Relaxed structures: Ge/Zn0.125Mg0.875S on GaAs(110)

Each layer is strained to the substrate's lattice, and an alloy is one quasirandom cell.

A superlattice of the two layers (Ge64Mg28S32Zn4), relaxed in r2SCAN:
128
Lattice="7.9917 0 0 0 11.302 0 0 0 31.7844" pbc="T T T"
Ge 1.993 4.321 0.919
Ge 5.992 4.333 0.919
Ge 1.996 10.008 0.919
Ge 5.988 10.031 0.891
Ge 0.007 0.116 1.091
Ge 3.981 0.119 1.099
Ge 3.995 5.728 1.095
Ge 7.985 5.73 1.1
Ge 3.998 1.685 2.987
Ge 7.985 1.684 2.984
Ge 1.995 3.084 3.02
Ge 5.992 3.102 3.021
Ge 0.002 7.337 2.97
Ge 3.988 7.335 2.968
Ge 1.995 8.756 3.008
Ge 5.991 8.755 2.98
Ge 3.998 0.243 4.974
Ge 7.988 0.242 4.974
Ge 1.997 4.496 5.011
Ge 5.993 4.492 5.022
Ge 3.997 5.907 4.973
Ge 7.989 5.907 4.971
Ge 1.998 10.137 5.018
Ge 5.992 10.127 5.005
Ge 0 1.661 6.977
Ge 3.998 1.663 6.972
Ge 1.998 3.076 7.006
Ge 5.995 3.077 7.015
Ge 0.002 7.319 6.975
Ge 3.996 7.319 6.979
Ge 1.999 8.731 7.015
Ge 5.995 8.729 7.01
Ge 0.003 0.254 8.984
Ge 3.998 0.255 8.973
Ge 2 4.49 9.008
Ge 5.997 4.492 9.011
Ge 0.003 5.904 8.971
Ge 3.998 5.901 8.977
Ge 2.002 10.141 9.015
Ge 5.995 10.142 9.011
Ge 0.004 1.672 10.978
Ge 4 1.667 10.966
Ge 2.005 3.081 11.017
Ge 5.996 3.082 11.016
Ge 0.005 7.311 10.969
Ge 4 7.3 10.983
Ge 2.006 8.719 11.013
Ge 5.995 8.72 11.012
Ge 0.005 0.26 12.968
Ge 4.001 0.278 12.967
Ge 1.999 4.509 13.023
Ge 6.004 4.51 13.019
Ge 0.005 5.929 12.979
Ge 4.002 5.929 13.01
Ge 2.008 10.162 13.001
Ge 5.994 10.161 13.003
Ge 2.006 2.903 14.899
Ge 5.997 2.904 14.89
Ge 1.992 8.594 14.89
Ge 6.01 8.594 14.894
Ge 0.005 1.494 15.07
Ge 4.002 1.507 15.07
Ge 0.006 7.183 15.067
Ge 4 7.208 15.096
Zn 0.008 11.243 16.927
S 2.002 4.049 17.008
S 5.996 4.054 16.984
Mg 0.005 5.486 17.025
Mg 3.998 5.493 17.04
S 1.923 9.774 16.968
S 6.078 9.77 16.976
Mg 4.002 11.112 17.022
Mg 6.004 2.538 18.936
Mg 1.98 8.241 18.923
Mg 6.014 8.246 18.943
S 0.001 1.142 18.976
S 3.997 1.179 19.027
Mg 1.989 2.537 18.975
S 0.003 6.828 19.05
S 3.994 6.86 19.051
S 5.992 3.983 20.908
S 1.998 9.656 20.909
S 5.991 9.683 20.923
S 1.992 3.939 20.991
Mg 0.005 5.369 20.994
Mg 3.985 5.382 20.995
Mg 0.014 11.059 20.973
Mg 3.979 11.066 20.988
S 3.935 1.232 22.93
Zn 1.98 2.562 22.911
Mg 5.997 2.561 22.89
S 7.988 6.832 22.932
S 3.995 6.857 22.937
Mg 1.982 8.244 22.887
Mg 6.006 8.253 22.892
S 0.051 1.186 22.964
S 1.995 3.96 24.807
S 5.989 4.005 24.84
S 1.942 9.709 24.838
S 6.047 9.736 24.832
Mg 0.005 5.383 24.883
Mg 3.984 5.389 24.877
Zn 0.016 11.076 24.858
Mg 3.98 11.076 24.881
S -0.001 1.125 26.785
Mg 1.988 2.537 26.79
Mg 6.002 2.54 26.774
S 3.993 6.844 26.843
Mg 1.982 8.24 26.785
Mg 6.006 8.257 26.784
S 3.995 1.17 26.868
S 7.99 6.82 26.858
S 5.995 3.99 28.72
S 1.996 9.665 28.744
S 5.99 9.7 28.743
S 1.992 3.954 28.776
Mg 0.007 5.36 28.823
Mg 3.984 5.361 28.802
Mg 0.016 11.07 28.823
Mg 3.973 11.072 28.862
Mg 5.99 2.643 30.745
Mg 5.989 8.311 30.736
S 0.073 1.299 30.789
S 3.911 1.307 30.811
Zn 1.987 2.773 30.842
S 3.995 6.864 30.773
S 7.987 6.871 30.782
Mg 1.997 8.303 30.752
